Relaxed structures: P63/mmc Cr2AlC(0001) on I-43d Bi4Ge3O12(100)

15 cells of Cr2AlC(0001) on 1 of Bi4Ge3O12(100), with [7-5-20] along [001]; the film is strained by +4.8% and +0.9% in the plane and −2.4% along its normal. The learned potential PET-MAD placed the film on the substrate, for up to three pairs of terminations. DFT then relaxed up to 6 Å on each side of the interface, with the rest of the substrate held and the rest of the film rigid, and the same atoms of each slab alone.

The interface (30 Al, 28 Bi, 30 C, 60 Cr, 21 Ge and 84 O atoms), relaxed in r2SCAN+rVV10:
253
Lattice="10.468 0 0 0 10.468 0 0 0 44.8" pbc="T T F"
O 9.669 2.538 6.705
Ge 9.348 2.388 8.294
O 3.256 8.94 8.851
O 8.295 1.269 9.09
Bi 6.042 0.765 9.345
O 1.528 1.192 9.29
Bi 9.123 9.409 9.33
O 10.043 3.359 9.596
O 5.936 2.961 9.672
Ge 2.521 10.261 9.725
O 7.115 9.294 9.764
O 9.264 7.376 9.981
O 4.109 5.184 10.06
Bi 1.587 3.169 10.268
O 1.283 5.752 10.323
Bi 3.125 7.117 10.336
O 3.936 0.549 10.543
O 1.407 9.272 10.69
Ge 5.176 4.006 10.806
Ge 10.341 6.527 11.027
O 9.271 10.016 11.372
O 6.51 0.928 11.461
O 6.502 4.785 11.728
Bi 8.541 3.481 11.827
Bi 7.015 6.954 11.838
O 9.123 5.561 11.867
O 4.261 3.139 12.087
Ge 7.817 0.037 12.239
O 0.398 3.256 12.18
O 4.772 7.237 12.181
O 0.577 7.413 12.396
Bi 4.319 0.967 12.631
O 2.165 1.359 12.706
Bi 0.817 9.573 12.718
O 2.978 9.214 12.961
O 7.204 9.113 13.118
O 8.497 1.341 13.209
Ge 1.306 2.617 13.567
Ge 3.906 7.881 13.579
O 8.594 3.926 13.966
O 7.108 6.542 13.966
O 2.214 3.925 14.306
O 3.02 6.543 14.306
Bi 4.357 4.357 14.441
Bi 0.877 6.111 14.441
O 0.403 1.874 14.872
O 4.491 2.214 14.872
Ge 7.851 5.234 14.872
O 0.743 8.254 14.872
O 4.831 8.594 14.872
Bi 8.728 1.74 15.303
Bi 6.974 8.728 15.303
O 6.542 0.403 15.438
O 9.16 10.065 15.438
O 6.543 4.491 15.778
O 9.159 5.976 15.778
Ge 5.234 1.308 16.18
Ge 0 9.159 16.18
O 3.925 4.491 16.583
O 1.309 5.976 16.583
O 3.926 0.403 16.923
O 1.308 10.065 16.923
Bi 1.74 1.74 17.058
Bi 3.494 8.728 17.058
O 10.065 1.874 17.489
O 5.976 2.214 17.489
Ge 2.617 5.234 17.489
O 9.725 8.254 17.489
O 5.637 8.594 17.489
Bi 6.111 4.357 17.92
Bi 9.591 6.111 17.92
O 8.254 3.925 18.055
O 7.448 6.543 18.055
O 1.874 3.926 18.395
O 3.36 6.542 18.395
Ge 9.159 2.617 18.797
Ge 6.543 7.851 18.797
O 1.874 1.308 19.2
O 3.36 9.16 19.2
O 8.254 1.309 19.54
O 7.448 9.159 19.54
Bi 6.111 0.877 19.675
Bi 9.591 9.591 19.675
Ge 2.617 0 20.106
O 5.976 3.02 20.106
O 10.065 3.36 20.106
O 5.637 7.108 20.106
O 9.725 7.448 20.106
Bi 1.74 3.494 20.537
Bi 3.494 6.974 20.537
O 3.926 4.831 20.672
O 1.308 5.637 20.672
O 1.328 9.684 20.971
O 3.898 0.671 21.081
Ge 5.22 3.908 21.421
Ge 10.454 6.549 21.443
O 6.619 0.901 21.758
O 9.195 9.629 21.781
O 6.534 4.87 22.045
O 9.124 5.683 22.166
Bi 6.891 6.95 22.224
Bi 8.674 3.425 22.257
Ge 7.944 0.077 22.617
O 4.508 2.965 22.672
O 0.793 7.448 22.741
O 4.752 6.949 23.011
O 0.251 3.52 23.094
Bi 0.899 9.554 23.122
Bi 4.331 0.9 23.165
O 6.829 9.34 23.32
O 8.82 1.401 23.357
O 2.205 1.584 23.436
O 3.137 9.135 23.741
Ge 1.098 2.614 24.316
O 7.897 3.767 24.288
O 7.483 6.684 24.399
Ge 3.898 7.687 24.374
O 9.45 9.568 24.522
Bi 0.698 6.081 25.139
Ge 7.681 5.182 25.224
Bi 6.963 1.828 25.431
O 2.75 6.734 25.368
Bi 7.062 8.753 25.393
Bi 4.015 3.57 25.536
O 1.491 3.998 25.491
O 0.508 1.497 25.585
O 5.065 7.815 25.742
Ge 9.63 0.246 25.824
O 5.595 0.007 25.912
O 9.147 5.119 26.259
O 6.387 4.873 26.441
O 1.65 8.889 26.541
O 9.414 7.964 26.641
Cr 2.24 7.272 27.501
Cr 1.589 4.246 27.582
Cr 5.679 0.183 27.7
Cr 8.451 0.904 27.744
Cr 0.791 1.573 27.674
Cr 5.026 7.857 27.709
Cr 0.06 9.176 27.746
Cr 2.725 9.858 27.715
Cr 3.611 2.298 27.791
Cr 6.423 3.165 27.77
Cr 9.181 3.819 27.817
Cr 4.503 4.999 27.764
Cr 9.788 6.463 27.771
Cr 8.014 8.448 27.903
Cr 7.068 5.716 28.041
C 2.755 5.474 28.497
C 4.067 0.639 28.649
C 6.209 9.038 28.643
C 1.246 0.003 28.745
C 6.819 1.383 28.718
C 9.656 2.097 28.652
C 1.987 2.71 28.703
C 0.02 4.798 28.71
C 3.403 8.308 28.686
C 4.783 3.43 28.847
C 5.468 6.318 28.837
C 0.637 7.565 28.757
C 8.939 9.758 28.866
C 7.618 4.149 28.956
C 8.265 6.889 29.002
Cr 1.179 5.984 29.64
Cr 0.395 3.204 29.741
Cr 3.793 6.684 29.682
Cr 4.52 9.508 29.708
Cr 10.134 0.452 29.77
Cr 2.449 1.078 29.756
Cr 5.246 1.804 29.777
Cr 8.057 2.503 29.783
Cr 3.128 3.941 29.759
Cr 1.745 8.783 29.762
Cr 7.306 10.214 29.767
Cr 5.91 4.613 29.948
Cr 8.846 5.281 29.904
Cr 6.615 7.484 29.853
Cr 9.51 8.085 29.898
Al 1.531 4.407 31.839
Al 2.243 7.163 31.847
Al 2.956 9.968 31.839
Al 5.713 0.185 31.852
Al 8.52 0.895 31.864
Al 0.861 1.611 31.852
Al 3.636 2.311 31.851
Al 6.442 2.952 31.872
Al 9.246 3.641 31.874
Al 4.276 5.123 31.864
Al 7.14 5.824 31.904
Al 10.014 6.467 31.889
Al 4.99 7.891 31.857
Al 7.812 8.614 31.883
Al 0.187 9.315 31.864
Cr 10.139 0.422 33.916
Cr 2.463 1.12 33.916
Cr 5.254 1.818 33.916
Cr 8.046 2.516 33.916
Cr 0.369 3.214 33.916
Cr 3.161 3.912 33.916
Cr 5.952 4.61 33.916
Cr 8.743 5.307 33.916
Cr 1.067 6.005 33.916
Cr 3.859 6.703 33.916
Cr 6.65 7.401 33.916
Cr 9.441 8.099 33.916
Cr 1.765 8.797 33.916
Cr 4.556 9.495 33.916
Cr 7.348 10.193 33.916
C 4.088 0.651 34.969
C 6.879 1.349 34.969
C 9.671 2.046 34.969
C 1.994 2.744 34.969
C 4.785 3.442 34.969
C 7.577 4.14 34.969
C 10.368 4.838 34.969
C 2.692 5.536 34.969
C 5.483 6.234 34.969
C 8.275 6.931 34.969
C 0.598 7.629 34.969
C 3.39 8.327 34.969
C 6.181 9.025 34.969
C 8.973 9.723 34.969
C 1.296 10.421 34.969
Cr 5.711 0.18 35.992
Cr 8.502 0.878 35.992
Cr 0.826 1.576 35.992
Cr 3.617 2.274 35.992
Cr 6.409 2.971 35.992
Cr 9.2 3.669 35.992
Cr 1.524 4.367 35.992
Cr 4.315 5.065 35.992
Cr 7.106 5.763 35.992
Cr 9.898 6.461 35.992
Cr 2.221 7.159 35.992
Cr 5.013 7.856 35.992
Cr 7.804 8.554 35.992
Cr 0.128 9.252 35.992
Cr 2.919 9.95 35.992
Al 10.14 0.407 38.121
Al 2.464 1.105 38.121
Al 5.255 1.803 38.121
Al 8.047 2.501 38.121
Al 0.37 3.199 38.121
Al 3.162 3.897 38.121
Al 5.953 4.594 38.121
Al 8.745 5.292 38.121
Al 1.068 5.99 38.121
Al 3.86 6.688 38.121
Al 6.651 7.386 38.121
Al 9.442 8.084 38.121
Al 1.766 8.781 38.121
Al 4.557 9.479 38.121
Al 7.349 10.177 38.121

The strained slab of P63/mmc Cr2AlC(0001) alone (30 Al, 30 C and 60 Cr atoms), relaxed in r2SCAN+rVV10:
120
Lattice="10.468 0 0 0 10.468 0 0 0 24" pbc="T T F"
Cr 5.675 0.207 6.827
Cr 8.466 0.905 6.827
Cr 0.79 1.603 6.827
Cr 3.581 2.301 6.827
Cr 6.373 2.999 6.827
Cr 9.164 3.697 6.827
Cr 1.488 4.395 6.827
Cr 4.279 5.092 6.827
Cr 7.07 5.79 6.827
Cr 9.862 6.488 6.827
Cr 2.186 7.186 6.827
Cr 4.977 7.884 6.827
Cr 7.768 8.582 6.827
Cr 0.092 9.28 6.827
Cr 2.883 9.977 6.827
C 4.049 0.676 7.797
C 6.841 1.374 7.797
C 9.632 2.071 7.797
C 1.956 2.769 7.797
C 4.747 3.467 7.797
C 7.538 4.165 7.797
C 10.33 4.863 7.797
C 2.654 5.561 7.797
C 5.445 6.258 7.797
C 8.236 6.956 7.797
C 0.56 7.654 7.797
C 3.352 8.352 7.797
C 6.143 9.05 7.797
C 8.934 9.748 7.797
C 1.258 10.446 7.797
Cr 10.096 0.441 8.859
Cr 2.42 1.139 8.859
Cr 5.211 1.837 8.859
Cr 8.002 2.535 8.859
Cr 0.326 3.233 8.859
Cr 3.118 3.931 8.859
Cr 5.909 4.629 8.859
Cr 8.7 5.327 8.859
Cr 1.024 6.024 8.859
Cr 3.816 6.722 8.859
Cr 6.607 7.42 8.859
Cr 9.398 8.118 8.859
Cr 1.722 8.816 8.859
Cr 4.513 9.514 8.859
Cr 7.305 10.212 8.859
Al 5.697 0.229 10.922
Al 8.489 0.927 10.922
Al 0.812 1.625 10.922
Al 3.603 2.323 10.922
Al 6.395 3.021 10.922
Al 9.187 3.718 10.922
Al 1.51 4.416 10.922
Al 4.301 5.114 10.922
Al 7.093 5.812 10.922
Al 9.884 6.51 10.922
Al 2.208 7.208 10.922
Al 4.999 7.906 10.922
Al 7.791 8.604 10.922
Al 0.114 9.301 10.922
Al 2.906 9.999 10.922
Cr 10.101 0.446 12.974
Cr 2.425 1.143 12.974
Cr 5.216 1.841 12.974
Cr 8.008 2.539 12.974
Cr 0.331 3.237 12.974
Cr 3.122 3.935 12.974
Cr 5.914 4.633 12.974
Cr 8.705 5.331 12.974
Cr 1.029 6.028 12.974
Cr 3.82 6.726 12.974
Cr 6.612 7.424 12.974
Cr 9.403 8.122 12.974
Cr 1.727 8.82 12.974
Cr 4.518 9.518 12.974
Cr 7.31 10.216 12.974
C 4.049 0.674 14.026
C 6.841 1.372 14.026
C 9.632 2.069 14.026
C 1.956 2.767 14.026
C 4.747 3.465 14.026
C 7.539 4.163 14.026
C 10.33 4.861 14.026
C 2.654 5.559 14.026
C 5.445 6.257 14.026
C 8.237 6.955 14.026
C 0.56 7.652 14.026
C 3.352 8.35 14.026
C 6.143 9.048 14.026
C 8.934 9.746 14.026
C 1.258 10.444 14.026
Cr 5.673 0.203 15.049
Cr 8.464 0.901 15.049
Cr 0.787 1.599 15.049
Cr 3.579 2.297 15.049
Cr 6.37 2.995 15.049
Cr 9.162 3.692 15.049
Cr 1.485 4.39 15.049
Cr 4.277 5.088 15.049
Cr 7.068 5.786 15.049
Cr 9.86 6.484 15.049
Cr 2.183 7.182 15.049
Cr 4.975 7.88 15.049
Cr 7.766 8.578 15.049
Cr 0.09 9.275 15.049
Cr 2.881 9.973 15.049
Al 10.102 0.43 17.179
Al 2.425 1.128 17.179
Al 5.217 1.826 17.179
Al 8.008 2.524 17.179
Al 0.332 3.222 17.179
Al 3.123 3.92 17.179
Al 5.915 4.617 17.179
Al 8.706 5.315 17.179
Al 1.03 6.013 17.179
Al 3.821 6.711 17.179
Al 6.613 7.409 17.179
Al 9.404 8.107 17.179
Al 1.728 8.805 17.179
Al 4.519 9.502 17.179
Al 7.311 10.2 17.179

The interface (30 Al, 28 Bi, 30 C, 60 Cr, 21 Ge and 84 O atoms), relaxed in r2SCAN+rVV10:
253
Lattice="10.468 0 0 0 10.468 0 0 0 46.08" pbc="T T F"
O 9.669 2.538 7.045
Ge 9.348 2.388 8.635
O 3.256 8.94 9.191
O 8.295 1.269 9.431
O 1.528 1.192 9.631
Bi 6.042 0.765 9.686
Bi 9.123 9.409 9.671
O 10.043 3.359 9.937
O 5.936 2.961 10.013
O 7.115 9.294 10.105
Ge 2.521 10.261 10.066
O 9.264 7.376 10.322
O 4.109 5.184 10.4
Bi 1.587 3.169 10.608
O 1.283 5.752 10.664
Bi 3.125 7.117 10.677
O 3.936 0.549 10.884
O 1.407 9.272 11.03
Ge 5.176 4.006 11.147
Ge 10.341 6.527 11.368
O 9.271 10.016 11.713
O 6.51 0.928 11.801
O 6.502 4.785 12.068
Bi 8.541 3.481 12.168
O 9.123 5.561 12.208
Bi 7.015 6.954 12.178
O 4.261 3.139 12.428
O 0.398 3.256 12.52
O 4.772 7.237 12.521
Ge 7.817 0.037 12.58
O 0.577 7.413 12.737
Bi 4.319 0.967 12.972
O 2.165 1.359 13.047
Bi 0.817 9.573 13.059
O 2.978 9.214 13.302
O 8.497 1.341 13.549
O 7.204 9.113 13.458
Ge 1.306 2.617 13.908
Ge 3.906 7.881 13.919
O 8.594 3.926 14.307
O 7.108 6.542 14.307
O 2.214 3.925 14.647
O 3.02 6.543 14.647
Bi 4.357 4.357 14.781
Bi 0.877 6.111 14.781
O 0.403 1.874 15.212
O 4.491 2.214 15.213
Ge 7.851 5.234 15.213
O 0.743 8.254 15.213
O 4.831 8.594 15.212
Bi 8.728 1.74 15.644
Bi 6.974 8.728 15.644
O 6.542 0.403 15.779
O 9.16 10.065 15.778
O 6.543 4.491 16.118
O 9.159 5.976 16.118
Ge 5.234 1.308 16.521
Ge 0 9.159 16.521
O 3.925 4.491 16.924
O 1.309 5.976 16.924
O 3.926 0.403 17.264
O 1.308 10.065 17.264
Bi 1.74 1.74 17.398
Bi 3.494 8.728 17.398
O 10.065 1.874 17.83
O 5.976 2.214 17.829
Ge 2.617 5.234 17.83
O 9.725 8.254 17.829
O 5.637 8.594 17.83
Bi 6.111 4.357 18.261
Bi 9.591 6.111 18.261
O 8.254 3.925 18.395
O 7.448 6.543 18.395
O 1.874 3.926 18.735
O 3.36 6.542 18.735
Ge 9.159 2.617 19.138
Ge 6.543 7.851 19.138
O 1.874 1.308 19.541
O 3.36 9.16 19.541
O 8.254 1.309 19.881
O 7.448 9.159 19.881
Bi 6.111 0.877 20.015
Bi 9.591 9.591 20.015
Ge 2.617 0 20.447
O 5.976 3.02 20.447
O 10.065 3.36 20.446
O 5.637 7.108 20.446
O 9.725 7.448 20.447
Bi 1.74 3.494 20.878
Bi 3.494 6.974 20.878
O 3.926 4.831 21.012
O 1.308 5.637 21.012
O 1.308 9.706 21.296
O 3.89 0.759 21.386
Ge 5.224 3.916 21.769
Ge 0.022 6.575 21.776
O 6.45 0.561 22.132
O 9.17 9.73 22.113
O 6.575 4.859 22.384
O 9.148 5.691 22.498
Bi 6.88 6.955 22.542
Bi 8.776 3.565 22.596
O 0.777 7.499 23.044
Ge 7.852 10.447 23.002
O 4.598 3.002 23.092
O 0.414 3.487 23.114
O 4.781 7.142 23.072
Bi 4.332 0.921 23.467
Bi 0.865 9.603 23.455
O 3.024 9.228 23.615
O 2.266 1.486 23.689
O 8.502 1.36 23.839
O 7.287 9.092 23.961
Ge 1.266 2.708 24.439
Ge 3.909 7.922 24.398
O 8.519 3.919 24.907
O 6.905 6.379 24.887
O 3.054 6.727 25.329
O 1.991 3.96 25.442
O 0.281 1.701 25.475
O 4.969 8.802 25.495
O 0.687 8.585 25.59
Bi 1.032 6.248 25.68
Ge 7.682 5.123 25.857
Bi 8.771 1.878 26.039
Bi 6.931 8.331 25.972
Bi 4.099 3.765 26.282
O 8.73 6.057 26.905
Ge 1.015 9.688 26.95
O 6.622 4.238 26.974
O 9.768 0.021 27.335
O 6.82 10.369 27.779
Al 9.473 3.43 28.747
Al 1.064 5.631 28.746
Al 8.666 6.243 28.674
O 9.12 8.025 28.658
Al 2.398 0.125 28.842
Al 4.374 2.19 28.812
Al 6.551 4.233 28.766
Al 3.735 4.938 28.802
Al 5.817 7.145 28.813
Al 3.106 7.706 28.846
Al 5.286 9.834 28.793
Al 7.15 1.381 28.925
Al 1.687 2.848 28.869
Al 0.459 8.355 28.944
Al 7.919 9.356 28.897
Al 10.05 0.733 28.953
Cr 9.859 5.162 30.743
Cr 7.044 5.878 30.735
Cr 5.616 0.982 30.845
Cr 7.755 3.071 30.762
Cr 4.944 3.778 30.807
Cr 2.171 4.462 30.831
Cr 4.251 6.556 30.831
Cr 9.138 7.965 30.849
Cr 3.545 9.342 30.796
Cr 8.451 0.29 30.873
Cr 2.869 1.693 30.86
Cr 0.085 2.37 30.86
Cr 1.476 7.232 30.865
Cr 6.349 8.671 30.852
Cr 0.784 10.048 30.863
C 6.12 2.621 31.842
C 8.215 4.705 31.79
C 5.434 5.397 31.836
C 7.508 7.482 31.847
C 4.014 0.509 31.879
C 1.242 1.211 31.894
C 8.909 1.921 31.872
C 3.333 3.311 31.884
C 0.534 4.005 31.859
C 2.638 6.081 31.887
C 10.302 6.779 31.853
C 4.721 8.187 31.865
C 1.937 8.873 31.882
C 9.615 9.584 31.892
C 6.806 10.295 31.89
Cr 2.409 0.037 32.915
Cr 10.081 0.753 32.924
Cr 7.279 1.471 32.9
Cr 4.501 2.155 32.917
Cr 1.699 2.844 32.92
Cr 9.366 3.551 32.88
Cr 6.602 4.242 32.866
Cr 3.807 4.93 32.904
Cr 0.987 5.614 32.898
Cr 8.671 6.307 32.864
Cr 5.896 7.008 32.885
Cr 3.113 7.721 32.908
Cr 0.301 8.409 32.915
Cr 7.976 9.115 32.914
Cr 5.173 9.81 32.906
Al 8.462 0.263 34.954
Al 5.671 0.961 34.954
Al 2.879 1.659 34.954
Al 0.088 2.356 34.954
Al 7.764 3.054 34.954
Al 4.973 3.752 34.954
Al 2.182 4.45 34.954
Al 9.858 5.148 34.954
Al 7.067 5.846 34.954
Al 4.275 6.544 34.954
Al 1.484 7.241 34.954
Al 9.16 7.939 34.954
Al 6.369 8.637 34.954
Al 3.577 9.335 34.954
Al 0.786 10.033 34.954
Cr 2.407 0.045 37.025
Cr 10.084 0.743 37.025
Cr 7.292 1.441 37.025
Cr 4.5 2.139 37.025
Cr 1.709 2.837 37.025
Cr 9.386 3.534 37.025
Cr 6.594 4.232 37.025
Cr 3.803 4.93 37.025
Cr 1.011 5.628 37.025
Cr 8.688 6.326 37.025
Cr 5.896 7.024 37.025
Cr 3.105 7.722 37.025
Cr 0.313 8.419 37.025
Cr 7.99 9.117 37.025
Cr 5.198 9.815 37.025
C 4.029 0.513 38.092
C 1.237 1.211 38.092
C 8.914 1.909 38.092
C 6.122 2.607 38.092
C 3.331 3.305 38.092
C 0.539 4.003 38.092
C 8.216 4.701 38.092
C 5.424 5.399 38.092
C 2.633 6.096 38.092
C 10.309 6.794 38.092
C 7.518 7.492 38.092
C 4.726 8.19 38.092
C 1.935 8.888 38.092
C 9.611 9.586 38.092
C 6.82 10.284 38.092
Cr 8.44 0.288 39.039
Cr 5.649 0.986 39.039
Cr 2.857 1.683 39.039
Cr 0.066 2.381 39.039
Cr 7.742 3.079 39.039
Cr 4.951 3.777 39.039
Cr 2.159 4.475 39.039
Cr 9.836 5.173 39.039
Cr 7.044 5.871 39.039
Cr 4.253 6.569 39.039
Cr 1.461 7.266 39.039
Cr 9.138 7.964 39.039
Cr 6.346 8.662 39.039
Cr 3.555 9.36 39.039
Cr 0.763 10.058 39.039

The strained slab of P63/mmc Cr2AlC(0001) alone (30 Al, 30 C and 60 Cr atoms), relaxed in r2SCAN+rVV10:
120
Lattice="10.468 0 0 0 10.468 0 0 0 24" pbc="T T F"
Al 2.348 0.026 6.918
Al 10.025 0.724 6.918
Al 7.233 1.422 6.918
Al 4.442 2.119 6.918
Al 1.651 2.817 6.918
Al 9.327 3.515 6.918
Al 6.536 4.213 6.918
Al 3.744 4.911 6.918
Al 0.953 5.609 6.918
Al 8.629 6.307 6.918
Al 5.838 7.005 6.918
Al 3.046 7.702 6.918
Al 0.255 8.4 6.918
Al 7.931 9.098 6.918
Al 5.14 9.796 6.918
Cr 8.402 0.252 8.96
Cr 5.611 0.95 8.96
Cr 2.819 1.648 8.96
Cr 0.028 2.346 8.96
Cr 7.704 3.044 8.96
Cr 4.913 3.742 8.96
Cr 2.122 4.439 8.96
Cr 9.798 5.137 8.96
Cr 7.007 5.835 8.96
Cr 4.215 6.533 8.96
Cr 1.424 7.231 8.96
Cr 9.1 7.929 8.96
Cr 6.309 8.627 8.96
Cr 3.517 9.325 8.96
Cr 0.726 10.022 8.96
C 3.985 0.483 9.999
C 1.193 1.18 9.999
C 8.87 1.878 9.999
C 6.078 2.576 9.999
C 3.287 3.274 9.999
C 0.495 3.972 9.999
C 8.172 4.67 9.999
C 5.38 5.368 9.999
C 2.589 6.065 9.999
C 10.265 6.763 9.999
C 7.474 7.461 9.999
C 4.683 8.159 9.999
C 1.891 8.857 9.999
C 9.568 9.555 9.999
C 6.776 10.253 9.999
Cr 2.358 0.015 11.038
Cr 10.035 0.713 11.038
Cr 7.243 1.411 11.038
Cr 4.452 2.109 11.038
Cr 1.66 2.807 11.038
Cr 9.337 3.505 11.038
Cr 6.545 4.203 11.038
Cr 3.754 4.901 11.038
Cr 0.962 5.598 11.038
Cr 8.639 6.296 11.038
Cr 5.847 6.994 11.038
Cr 3.056 7.692 11.038
Cr 0.265 8.39 11.038
Cr 7.941 9.088 11.038
Cr 5.149 9.786 11.038
Al 8.421 0.232 13.091
Al 5.629 0.93 13.091
Al 2.838 1.628 13.091
Al 0.046 2.326 13.091
Al 7.723 3.024 13.091
Al 4.931 3.722 13.091
Al 2.14 4.42 13.091
Al 9.816 5.117 13.091
Al 7.025 5.815 13.091
Al 4.234 6.513 13.091
Al 1.442 7.211 13.091
Al 9.119 7.909 13.091
Al 6.327 8.607 13.091
Al 3.536 9.305 13.091
Al 0.744 10.002 13.091
Cr 2.365 0.015 15.162
Cr 10.042 0.712 15.162
Cr 7.25 1.41 15.162
Cr 4.459 2.108 15.162
Cr 1.668 2.806 15.162
Cr 9.344 3.504 15.162
Cr 6.553 4.202 15.162
Cr 3.761 4.9 15.162
Cr 0.97 5.597 15.162
Cr 8.646 6.295 15.162
Cr 5.855 6.993 15.162
Cr 3.063 7.691 15.162
Cr 0.272 8.389 15.162
Cr 7.948 9.087 15.162
Cr 5.157 9.785 15.162
C 3.987 0.483 16.229
C 1.195 1.181 16.229
C 8.872 1.879 16.229
C 6.081 2.577 16.229
C 3.289 3.275 16.229
C 0.498 3.972 16.229
C 8.174 4.67 16.229
C 5.383 5.368 16.229
C 2.591 6.066 16.229
C 10.268 6.764 16.229
C 7.476 7.462 16.229
C 4.685 8.159 16.229
C 1.893 8.857 16.229
C 9.57 9.555 16.229
C 6.778 10.253 16.229
Cr 8.398 0.257 17.177
Cr 5.607 0.955 17.177
Cr 2.815 1.653 17.177
Cr 0.024 2.351 17.177
Cr 7.7 3.049 17.177
Cr 4.909 3.747 17.177
Cr 2.118 4.444 17.177
Cr 9.794 5.142 17.177
Cr 7.003 5.84 17.177
Cr 4.211 6.538 17.177
Cr 1.42 7.236 17.177
Cr 9.096 7.934 17.177
Cr 6.305 8.632 17.177
Cr 3.513 9.329 17.177
Cr 0.722 10.027 17.177
